Relaxed structures from a DFT study of Cl at the coincidence interface of Rh(111) with Ta-terminated WC-type TaN(0001)

They can include metastable forms and reference structures, such as a clean host or a free molecule. Learned potentials proposed many of the starting structures, and made any amorphous part.

A periodic cell (ClN39Rh95Ta52), relaxed in r2SCAN with the first 42 atoms held:
187
Lattice="10.7495 0 0 -5.3747 9.3093 0 -5.3747 3.1031 24.1894" pbc="T T T"
Rh 2.995 0.157 0.047
Rh 0.379 0.377 0.047
Rh -3.879 7.311 0.047
N 0.799 2.875 20.367
N 3.673 3.554 20.371
N -4.192 4.278 20.402
N -1.276 5.026 20.371
N 1.623 5.718 20.35
N -6.252 6.426 20.367
N -3.349 7.147 20.393
N -0.427 7.853 20.367
N 2.473 8.575 20.371
N -5.403 9.31 20.393
N -2.502 10.007 20.393
N 0.404 10.711 20.402
N -7.465 11.475 20.402
Ta 0.372 4.586 21.834
Ta 3.23 5.201 21.834
Ta 1.268 7.368 21.834
Ta -3.751 8.821 21.839
Ta 5.277 3.033 21.867
Ta -2.529 3.896 21.867
Ta -4.65 5.93 21.858
Ta -1.665 6.715 21.858
Ta -6.618 8.068 21.858
Ta -0.798 9.489 21.858
Ta -8.628 10.225 21.867
Ta -5.806 11.045 21.858
Ta -2.97 11.681 21.858
Rh 0.361 3.271 24.041
Rh 3.103 3.512 24.026
Rh -1.027 5.54 24.026
Rh 1.623 5.718 23.971
Rh -6.376 5.848 24.041
Rh 0.135 8.035 24.041
Rh -7.955 8.103 24.026
Rh -5.049 8.054 24.039
Rh -2.438 8.081 24.039
Rh -3.767 10.329 24.039
Rh -3.614 5.725 24.094
Rh -6.501 10.251 24.094
Rh -1.139 10.488 24.094
Rh 5.685 1.81 2.124
Rh 8.349 1.871 2.128
Rh 4.303 4.12 2.126
Rh 6.962 4.146 2.133
Rh -1.102 4.188 2.128
Rh 1.632 4.162 2.118
Rh 0.274 6.479 2.119
Rh 2.962 6.502 2.121
Rh 1.665 8.835 2.13
Rh 3.002 1.791 2.164
Rh 0.284 1.894 2.175
Rh -2.46 6.486 2.172
Rh 5.597 6.47 2.172
Rh -3.753 8.82 2.239
Rh -1.016 8.781 2.17
Rh 4.33 8.87 2.168
Rh 4.323 1.04 4.331
Rh 7.01 1.046 4.321
Rh -1.06 1.071 4.345
Rh -2.406 3.396 4.319
Rh 0.287 3.404 4.343
Rh 2.965 3.385 4.322
Rh 5.65 3.38 4.304
Rh -3.768 5.704 4.334
Rh -1.054 5.711 4.334
Rh 1.624 5.711 4.32
Rh 4.285 5.706 4.332
Rh 0.3 8.022 4.332
Rh 2.967 8.033 4.335
Rh 1.626 1.06 4.361
Rh -5.111 8.033 4.37
Rh -2.399 8.015 4.356
Rh -1.085 2.607 6.505
Rh 1.608 2.618 6.493
Rh 4.333 2.631 6.466
Rh 6.99 2.607 6.479
Rh -2.394 4.942 6.506
Rh 0.274 4.941 6.542
Rh 2.962 4.934 6.546
Rh 5.661 4.94 6.498
Rh -3.743 7.25 6.521
Rh 4.299 7.24 6.538
Rh -1.047 7.264 6.534
Rh 1.617 7.25 6.548
Rh -5.103 9.571 6.536
Rh -2.4 9.558 6.491
Rh 0.261 9.597 6.524
Rh 2.953 9.565 6.511
Rh 5.617 1.87 8.641
Rh 8.302 1.776 8.663
Cl 2.512 2.021 8.67
Rh -1.071 4.136 8.709
Rh 7.03 4.172 8.653
Rh 4.351 4.25 8.707
Rh -2.384 6.507 8.711
Rh 5.698 6.497 8.732
Rh -3.781 8.769 8.722
Rh -1.087 8.834 8.723
Rh 1.564 8.808 8.719
Rh 4.28 8.764 8.72
Rh 0.131 1.765 8.754
Rh 1.611 4.236 8.799
Rh 0.262 6.478 8.772
Rh 2.953 6.509 8.772
Rh -2.399 3.269 10.828
Rh 5.691 3.457 10.796
Rh 1.448 10.37 10.845
Rh 0.336 3.295 11.045
Rh -1.017 5.553 11.037
Rh -3.627 5.67 10.97
Rh 4.337 5.834 11.03
Rh -5.081 8.009 11.024
Rh 0.14 8.005 11.034
Rh -2.43 8.094 10.998
Rh 2.78 8.057 11.037
Rh -6.577 10.25 10.99
Rh -1.198 10.517 10.969
Rh 3.071 3.569 11.129
Rh 1.602 5.726 11.135
Rh -3.848 10.315 11.104
Ta -0.434 1.731 13.216
Ta 2.41 2.365 13.233
Ta 5.286 3.049 13.198
Ta -2.526 3.898 13.2
Ta -4.64 5.939 13.211
Ta -1.664 6.725 13.206
Ta 4.127 8.072 13.214
Ta -3.759 8.821 13.221
Ta -0.784 9.512 13.184
Ta 2.117 10.246 13.203
Ta 0.366 4.59 13.251
Ta 3.232 5.208 13.256
Ta 1.27 7.383 13.251
N -2.086 2.17 14.674
N 0.801 2.878 14.708
N 3.678 3.559 14.702
N -4.187 4.29 14.671
N -1.274 5.032 14.7
N 1.622 5.726 14.728
N 4.5 6.434 14.705
N -3.345 7.15 14.674
N -0.429 7.864 14.698
N 2.473 8.586 14.702
N -5.402 9.312 14.673
N -2.499 10.008 14.671
N 0.404 10.719 14.668
Ta 2.454 2.374 16.103
Ta 5.346 3.089 16.092
Ta -2.516 3.819 16.093
Ta 0.381 4.533 16.111
Ta 3.276 5.24 16.113
Ta -4.585 5.958 16.097
Ta -1.688 6.679 16.096
Ta 1.215 7.397 16.11
Ta -6.641 8.114 16.1
Ta -3.749 8.824 16.093
Ta -0.849 9.536 16.091
Ta 2.046 10.264 16.093
Ta -5.816 10.983 16.098
N 0.797 2.856 17.537
N 3.696 3.561 17.537
N -4.17 4.285 17.535
N -1.282 5.009 17.536
N 1.624 5.722 17.539
N -6.23 6.438 17.537
N -3.343 7.152 17.534
N -0.444 7.871 17.535
N 2.459 8.595 17.537
N -5.402 9.307 17.535
N -2.505 10.012 17.534
N 0.39 10.731 17.534
N -7.472 11.458 17.536
Ta 5.344 3.085 18.978
Ta -2.518 3.816 18.979
Ta 0.379 4.531 18.966
Ta 3.276 5.237 18.966
Ta -4.586 5.955 18.974
Ta -1.69 6.676 18.971
Ta 1.216 7.392 18.965
Ta -6.641 8.111 18.972
Ta -3.751 8.822 18.973
Ta -0.849 9.533 18.973
Ta -8.704 10.259 18.979
Ta -5.817 10.98 18.975
Ta -2.922 11.681 18.973

A periodic cell (ClN39Rh95Ta52), relaxed in r2SCAN with the first 42 atoms held:
187
Lattice="10.7495 0 0 -5.3747 9.3093 0 -5.3747 3.1031 24.1894" pbc="T T T"
Rh 2.995 0.157 0.047
Rh 0.379 0.377 0.047
Rh -3.879 7.311 0.047
N 0.799 2.875 20.367
N 3.673 3.554 20.371
N -4.192 4.278 20.402
N -1.276 5.026 20.371
N 1.623 5.718 20.35
N -6.252 6.426 20.367
N -3.349 7.147 20.393
N -0.427 7.853 20.367
N 2.473 8.575 20.371
N -5.403 9.31 20.393
N -2.502 10.007 20.393
N 0.404 10.711 20.402
N -7.465 11.475 20.402
Ta 0.372 4.586 21.834
Ta 3.23 5.201 21.834
Ta 1.268 7.368 21.834
Ta -3.751 8.821 21.839
Ta 5.277 3.033 21.867
Ta -2.529 3.896 21.867
Ta -4.65 5.93 21.858
Ta -1.665 6.715 21.858
Ta -6.618 8.068 21.858
Ta -0.798 9.489 21.858
Ta -8.628 10.225 21.867
Ta -5.806 11.045 21.858
Ta -2.97 11.681 21.858
Rh 0.361 3.271 24.041
Rh 3.103 3.512 24.026
Rh -1.027 5.54 24.026
Rh 1.623 5.718 23.971
Rh -6.376 5.848 24.041
Rh 0.135 8.035 24.041
Rh -7.955 8.103 24.026
Rh -5.049 8.054 24.039
Rh -2.438 8.081 24.039
Rh -3.767 10.329 24.039
Rh -3.614 5.725 24.094
Rh -6.501 10.251 24.094
Rh -1.139 10.488 24.094
Rh 5.683 1.812 2.129
Rh 8.345 1.873 2.127
Rh 4.305 4.117 2.128
Rh 6.963 4.148 2.13
Rh -1.103 4.189 2.124
Rh 1.636 4.16 2.114
Rh 0.272 6.481 2.115
Rh 2.962 6.499 2.117
Rh 1.664 8.836 2.123
Rh 3.002 1.793 2.164
Rh 0.285 1.897 2.178
Rh -2.466 6.481 2.162
Rh 5.6 6.465 2.171
Rh -3.746 8.815 2.242
Rh -1.016 8.784 2.17
Rh 4.327 8.866 2.168
Rh 4.321 1.045 4.34
Rh -1.062 1.074 4.337
Rh 7.007 1.052 4.317
Rh -2.412 3.4 4.319
Rh 0.283 3.405 4.325
Rh 2.959 3.385 4.332
Rh 5.639 3.376 4.321
Rh -3.773 5.708 4.339
Rh -1.063 5.72 4.317
Rh 1.623 5.713 4.31
Rh 4.286 5.701 4.331
Rh 0.3 8.026 4.322
Rh 2.976 8.04 4.315
Rh 1.623 1.072 4.366
Rh -5.111 8.037 4.365
Rh -2.41 8.037 4.355
Rh -1.072 2.591 6.497
Rh 1.596 2.619 6.532
Rh 4.29 2.625 6.504
Rh 6.995 2.607 6.481
Rh -2.38 4.948 6.501
Rh 0.285 4.933 6.492
Rh 5.658 4.934 6.506
Rh 4.301 7.241 6.528
Rh -3.751 7.267 6.514
Rh -1.052 7.286 6.484
Rh 1.631 7.261 6.509
Rh -5.112 9.579 6.53
Rh -2.42 9.601 6.525
Rh 0.276 9.578 6.518
Rh 2.957 9.561 6.5
Rh 2.941 4.95 6.552
Rh 0.248 1.765 8.731
Rh 8.317 1.764 8.661
Rh 2.922 1.86 8.712
Rh 5.616 1.873 8.653
Rh -1.07 4.023 8.709
Rh 4.327 4.201 8.709
Rh 7.037 4.163 8.656
Rh -2.426 6.546 8.691
Rh 2.998 6.492 8.747
Rh 5.71 6.484 8.724
Rh -3.766 8.822 8.711
Rh 1.586 8.802 8.688
Rh 4.299 8.761 8.705
Rh -1.118 8.927 8.734
Rh 1.658 4.114 8.765
Cl -0.058 6.198 9.004
Rh -2.389 3.235 10.85
Rh 5.723 3.456 10.82
Rh 1.483 10.351 10.825
Rh 0.375 3.271 11.047
Rh 3.071 3.509 11.035
Rh -3.615 5.668 10.967
Rh 4.348 5.801 11.019
Rh -5.064 8.001 11.012
Rh 2.79 8.03 10.999
Rh -2.417 8.073 11.007
Rh -6.54 10.234 10.972
Rh -3.794 10.326 11.014
Rh -1.119 10.505 10.968
Rh 0.132 8.02 11.093
Rh -1.016 5.483 11.176
Rh 1.648 5.687 11.189
Ta -0.438 1.732 13.209
Ta 2.409 2.365 13.212
Ta 5.285 3.041 13.2
Ta -2.514 3.913 13.211
Ta -4.644 5.933 13.207
Ta -1.674 6.735 13.239
Ta 4.126 8.076 13.202
Ta -3.755 8.822 13.208
Ta -0.788 9.501 13.209
Ta 2.124 10.245 13.197
Ta 0.37 4.575 13.277
Ta 3.236 5.192 13.252
Ta 1.276 7.373 13.259
N -2.085 2.17 14.673
N 0.802 2.871 14.709
N 3.677 3.554 14.703
N -4.187 4.288 14.671
N -1.275 5.029 14.715
N 1.627 5.719 14.733
N 4.501 6.431 14.7
N -3.349 7.153 14.677
N -0.423 7.86 14.711
N 2.475 8.583 14.701
N -5.401 9.311 14.666
N -2.501 10.008 14.669
N 0.404 10.717 14.671
Ta 2.455 2.371 16.099
Ta 5.346 3.087 16.093
Ta -2.517 3.817 16.098
Ta 0.382 4.53 16.12
Ta 3.279 5.237 16.112
Ta -4.586 5.957 16.096
Ta -1.688 6.679 16.108
Ta 1.218 7.394 16.115
Ta -6.64 8.113 16.095
Ta -3.75 8.824 16.09
Ta -0.848 9.536 16.097
Ta 2.047 10.262 16.092
Ta -5.816 10.98 16.097
N 0.799 2.853 17.539
N 3.696 3.56 17.537
N -4.17 4.284 17.537
N -1.282 5.007 17.541
N 1.626 5.72 17.541
N -6.23 6.438 17.536
N -3.344 7.153 17.536
N -0.443 7.87 17.539
N 2.461 8.594 17.537
N -5.401 9.306 17.533
N -2.506 10.011 17.534
N 0.391 10.73 17.536
N -7.471 11.455 17.537
Ta 5.344 3.084 18.979
Ta -2.519 3.815 18.98
Ta 0.38 4.529 18.968
Ta 3.276 5.236 18.966
Ta -4.587 5.955 18.974
Ta -1.69 6.676 18.975
Ta 1.217 7.392 18.967
Ta -6.641 8.111 18.971
Ta -3.751 8.822 18.973
Ta -0.849 9.533 18.974
Ta -8.704 10.259 18.979
Ta -5.817 10.979 18.974
Ta -2.922 11.68 18.973

A periodic cell (ClN39Rh95Ta52), relaxed in r2SCAN with the first 42 atoms held:
187
Lattice="10.7495 0 0 -5.3747 9.3093 0 -5.3747 3.1031 24.1894" pbc="T T T"
Rh 2.995 0.157 0.047
Rh 0.379 0.377 0.047
Rh -3.879 7.311 0.047
N 0.799 2.875 20.367
N 3.673 3.554 20.371
N -4.192 4.278 20.402
N -1.276 5.026 20.371
N 1.623 5.718 20.35
N -6.252 6.426 20.367
N -3.349 7.147 20.393
N -0.427 7.853 20.367
N 2.473 8.575 20.371
N -5.403 9.31 20.393
N -2.502 10.007 20.393
N 0.404 10.711 20.402
N -7.465 11.475 20.402
Ta 0.372 4.586 21.834
Ta 3.23 5.201 21.834
Ta 1.268 7.368 21.834
Ta -3.751 8.821 21.839
Ta 5.277 3.033 21.867
Ta -2.529 3.896 21.867
Ta -4.65 5.93 21.858
Ta -1.665 6.715 21.858
Ta -6.618 8.068 21.858
Ta -0.798 9.489 21.858
Ta -8.628 10.225 21.867
Ta -5.806 11.045 21.858
Ta -2.97 11.681 21.858
Rh 0.361 3.271 24.041
Rh 3.103 3.512 24.026
Rh -1.027 5.54 24.026
Rh 1.623 5.718 23.971
Rh -6.376 5.848 24.041
Rh 0.135 8.035 24.041
Rh -7.955 8.103 24.026
Rh -5.049 8.054 24.039
Rh -2.438 8.081 24.039
Rh -3.767 10.329 24.039
Rh -3.614 5.725 24.094
Rh -6.501 10.251 24.094
Rh -1.139 10.488 24.094
Rh 5.69 1.819 2.126
Rh 8.355 1.877 2.132
Rh 4.314 4.124 2.13
Rh -1.088 4.198 2.133
Rh 1.645 4.167 2.117
Rh 6.97 4.156 2.128
Rh 0.283 6.487 2.115
Rh 2.971 6.506 2.119
Rh 1.676 8.842 2.123
Rh 3.013 1.799 2.164
Rh 0.301 1.897 2.175
Rh -2.457 6.488 2.162
Rh 5.607 6.474 2.176
Rh -3.744 8.825 2.239
Rh -1.008 8.788 2.171
Rh 4.34 8.874 2.164
Rh -1.044 1.085 4.338
Rh 4.339 1.054 4.335
Rh 7.034 1.069 4.303
Rh -2.394 3.409 4.314
Rh 0.302 3.419 4.331
Rh 2.976 3.395 4.335
Rh 5.652 3.388 4.322
Rh -3.761 5.717 4.34
Rh -1.046 5.72 4.319
Rh 1.64 5.72 4.319
Rh 4.299 5.714 4.335
Rh 0.317 8.036 4.323
Rh 2.983 8.041 4.329
Rh 1.637 1.082 4.37
Rh -5.096 8.044 4.369
Rh -2.386 8.039 4.354
Rh -1.053 2.617 6.505
Rh 1.62 2.634 6.536
Rh 4.313 2.623 6.522
Rh 7.014 2.622 6.474
Rh -2.37 4.944 6.489
Rh 0.305 4.947 6.536
Rh 5.67 4.948 6.513
Rh 2.975 4.951 6.546
Rh -3.72 7.269 6.522
Rh -1.014 7.254 6.474
Rh 4.32 7.253 6.537
Rh -5.103 9.603 6.516
Rh -2.395 9.618 6.493
Rh 0.321 9.616 6.48
Rh 2.974 9.585 6.498
Rh 1.632 7.275 6.552
Rh 8.334 1.8 8.646
Rh 0.258 1.815 8.727
Rh 2.948 1.917 8.74
Rh 5.652 1.918 8.653
Rh -1.012 4.143 8.7
Rh -3.672 4.201 8.658
Rh 4.343 4.215 8.723
Rh -5.041 6.494 8.735
Rh -2.351 6.463 8.689
Rh -3.84 8.844 8.714
Rh 1.614 8.823 8.695
Rh 4.323 8.795 8.709
Rh 1.654 4.166 8.773
Rh 0.344 6.449 8.764
Rh 2.99 6.513 8.77
Cl -1.466 8.75 8.813
Rh -2.341 3.308 10.82
Rh 5.758 3.524 10.849
Rh 1.528 10.411 10.788
Rh 0.362 3.335 11.022
Rh -0.979 5.614 11.016
Rh -3.596 5.728 10.967
Rh 4.351 5.851 11.038
Rh -5.048 8.043 11.027
Rh 2.824 8.083 11.024
Rh -6.52 10.289 10.957
Rh -3.768 10.386 11.024
Rh 3.073 3.559 11.054
Rh 1.639 5.742 11.129
Rh -2.386 8.122 11.12
Rh 0.201 8.069 11.057
Rh -1.072 10.61 11.076
Ta -0.443 1.732 13.206
Ta 2.39 2.375 13.22
Ta 5.267 3.033 13.211
Ta -2.545 3.879 13.198
Ta 0.362 4.586 13.247
Ta -4.648 5.919 13.208
Ta -1.682 6.698 13.224
Ta 1.266 7.372 13.239
Ta 4.125 8.072 13.212
Ta -3.764 8.822 13.224
Ta -0.82 9.485 13.235
Ta 2.104 10.229 13.188
Ta 3.23 5.201 13.254
N -2.097 2.158 14.666
N 0.792 2.874 14.705
N 3.668 3.555 14.707
N -4.2 4.279 14.673
N -1.284 5.017 14.703
N 1.618 5.719 14.726
N 4.494 6.429 14.704
N -3.358 7.146 14.673
N -0.437 7.846 14.71
N 2.464 8.576 14.697
N -5.412 9.31 14.675
N -2.512 10.007 14.678
N 0.388 10.707 14.673
Ta 2.446 2.37 16.102
Ta 5.337 3.082 16.097
Ta -2.525 3.81 16.092
Ta 0.373 4.527 16.11
Ta 3.271 5.236 16.112
Ta -4.593 5.952 16.097
Ta -1.696 6.671 16.102
Ta 1.21 7.389 16.11
Ta -6.647 8.11 16.098
Ta -3.758 8.821 16.095
Ta -0.857 9.529 16.103
Ta 2.038 10.255 16.09
Ta -5.824 10.977 16.096
N 0.792 2.852 17.537
N 3.69 3.558 17.538
N -4.174 4.281 17.536
N -1.287 5.003 17.537
N 1.619 5.718 17.538
N -6.235 6.435 17.537
N -3.349 7.149 17.535
N -0.448 7.864 17.538
N 2.454 8.591 17.535
N -5.407 9.304 17.535
N -2.512 10.009 17.537
N 0.387 10.727 17.537
N -7.477 11.453 17.534
Ta 5.342 3.082 18.98
Ta -2.521 3.813 18.979
Ta 0.376 4.528 18.966
Ta 3.273 5.235 18.966
Ta -4.589 5.953 18.974
Ta -1.693 6.673 18.973
Ta 1.214 7.39 18.965
Ta -6.644 8.11 18.972
Ta -3.754 8.821 18.974
Ta -0.852 9.531 18.976
Ta -8.706 10.257 18.978
Ta -5.82 10.978 18.974
Ta -2.925 11.679 18.973

A periodic cell (ClN39Rh95Ta52), relaxed in r2SCAN with the first 42 atoms held:
187
Lattice="10.7495 0 0 -5.3747 9.3093 0 -5.3747 3.1031 24.1894" pbc="T T T"
Rh 2.995 0.157 0.047
Rh 0.379 0.377 0.047
Rh -3.879 7.311 0.047
N 0.799 2.875 20.367
N 3.673 3.554 20.371
N -4.192 4.278 20.402
N -1.276 5.026 20.371
N 1.623 5.718 20.35
N -6.252 6.426 20.367
N -3.349 7.147 20.393
N -0.427 7.853 20.367
N 2.473 8.575 20.371
N -5.403 9.31 20.393
N -2.502 10.007 20.393
N 0.404 10.711 20.402
N -7.465 11.475 20.402
Ta 0.372 4.586 21.834
Ta 3.23 5.201 21.834
Ta 1.268 7.368 21.834
Ta -3.751 8.821 21.839
Ta 5.277 3.033 21.867
Ta -2.529 3.896 21.867
Ta -4.65 5.93 21.858
Ta -1.665 6.715 21.858
Ta -6.618 8.068 21.858
Ta -0.798 9.489 21.858
Ta -8.628 10.225 21.867
Ta -5.806 11.045 21.858
Ta -2.97 11.681 21.858
Rh 0.361 3.271 24.041
Rh 3.103 3.512 24.026
Rh -1.027 5.54 24.026
Rh 1.623 5.718 23.971
Rh -6.376 5.848 24.041
Rh 0.135 8.035 24.041
Rh -7.955 8.103 24.026
Rh -5.049 8.054 24.039
Rh -2.438 8.081 24.039
Rh -3.767 10.329 24.039
Rh -3.614 5.725 24.094
Rh -6.501 10.251 24.094
Rh -1.139 10.488 24.094
Rh 5.698 1.815 2.128
Rh 8.364 1.875 2.127
Rh 4.32 4.119 2.128
Rh -1.082 4.192 2.134
Rh 1.653 4.163 2.115
Rh 6.979 4.151 2.132
Rh 0.286 6.483 2.124
Rh 2.976 6.499 2.12
Rh 1.678 8.837 2.125
Rh 3.016 1.797 2.166
Rh 0.306 1.897 2.176
Rh -2.451 6.483 2.169
Rh 5.615 6.468 2.177
Rh -3.737 8.82 2.242
Rh -1.007 8.786 2.176
Rh 4.345 8.87 2.166
Rh 4.344 1.049 4.342
Rh -1.034 1.077 4.333
Rh 7.032 1.056 4.311
Rh -2.385 3.407 4.316
Rh 0.309 3.411 4.335
Rh 2.988 3.387 4.339
Rh 5.665 3.381 4.319
Rh -3.747 5.713 4.346
Rh -1.041 5.724 4.337
Rh 1.641 5.718 4.326
Rh 4.309 5.705 4.332
Rh 0.314 8.031 4.332
Rh 2.99 8.033 4.323
Rh 1.652 1.071 4.371
Rh -5.085 8.037 4.371
Rh -2.379 8.035 4.375
Rh -1.027 2.612 6.492
Rh 1.646 2.629 6.533
Rh 4.331 2.627 6.525
Rh 7.027 2.613 6.474
Rh -2.359 4.947 6.516
Rh 0.317 4.943 6.543
Rh 2.986 4.938 6.542
Rh 5.687 4.937 6.515
Rh 4.332 7.235 6.535
Rh -3.714 7.261 6.536
Rh -1.018 7.278 6.547
Rh 1.647 7.252 6.538
Rh -5.071 9.584 6.529
Rh -2.379 9.605 6.537
Rh 0.306 9.607 6.508
Rh 2.992 9.567 6.475
Rh 8.421 1.808 8.57
Rh 1.61 8.781 8.636
Rh 0.319 1.8 8.716
Rh 2.976 1.851 8.719
Rh 5.646 1.89 8.686
Rh -1.003 4.131 8.702
Rh -3.671 4.16 8.675
Rh 4.344 4.204 8.714
Rh -5.018 6.48 8.731
Rh -2.346 6.515 8.712
Rh -3.719 8.812 8.709
Rh 4.341 8.764 8.687
Rh 1.661 4.16 8.768
Rh 0.297 6.476 8.771
Rh 2.987 6.488 8.756
Rh -1.044 8.877 8.76
Cl 1.901 10.324 10.716
Rh -2.344 3.244 10.84
Rh 5.722 3.588 10.863
Rh -6.378 10.247 10.929
Rh 0.416 3.284 11.048
Rh -0.993 5.489 11.05
Rh -3.558 5.701 10.968
Rh 4.322 5.886 11.048
Rh -5.008 8.006 11.005
Rh -2.396 8.107 11.002
Rh 2.79 8.065 11.024
Rh -3.734 10.35 11.007
Rh -1.053 10.519 10.997
Rh 3.11 3.529 11.053
Rh 1.626 5.709 11.133
Rh 0.102 7.906 11.072
Ta -0.459 1.74 13.218
Ta 2.374 2.374 13.214
Ta 5.245 3.035 13.212
Ta -2.535 3.906 13.205
Ta -4.655 5.922 13.199
Ta -1.67 6.725 13.205
Ta 4.125 8.07 13.2
Ta -3.766 8.819 13.21
Ta -0.842 9.497 13.23
Ta 2.081 10.244 13.157
Ta 0.359 4.587 13.255
Ta 3.223 5.195 13.256
Ta 1.267 7.381 13.254
N -2.12 2.151 14.656
N 0.781 2.874 14.708
N 3.658 3.554 14.709
N -4.204 4.284 14.669
N -1.29 5.025 14.702
N 1.613 5.722 14.73
N 4.49 6.432 14.697
N -3.358 7.149 14.661
N -0.438 7.855 14.707
N 2.459 8.607 14.683
N -5.416 9.312 14.666
N -2.522 10.011 14.676
N 0.383 10.71 14.675
Ta 2.439 2.372 16.101
Ta 5.333 3.086 16.096
Ta -2.533 3.815 16.091
Ta 0.368 4.531 16.113
Ta 3.266 5.24 16.112
Ta -4.596 5.957 16.091
Ta -1.7 6.675 16.096
Ta 1.205 7.395 16.11
Ta -6.651 8.116 16.091
Ta -3.763 8.823 16.088
Ta -0.861 9.533 16.1
Ta 2.032 10.26 16.087
Ta -5.83 10.978 16.095
N 0.788 2.854 17.537
N 3.686 3.56 17.538
N -4.178 4.284 17.534
N -1.291 5.007 17.535
N 1.616 5.721 17.539
N -6.237 6.438 17.533
N -3.351 7.151 17.531
N -0.451 7.867 17.536
N 2.451 8.595 17.532
N -5.411 9.306 17.531
N -2.516 10.011 17.534
N 0.384 10.729 17.536
N -7.483 11.454 17.533
Ta 5.34 3.084 18.979
Ta -2.523 3.814 18.978
Ta 0.375 4.53 18.966
Ta 3.272 5.236 18.965
Ta -4.591 5.955 18.972
Ta -1.695 6.675 18.971
Ta 1.212 7.392 18.965
Ta -6.645 8.111 18.97
Ta -3.756 8.822 18.972
Ta -0.854 9.532 18.975
Ta -8.708 10.258 18.977
Ta -5.822 10.979 18.973
Ta -2.927 11.68 18.973
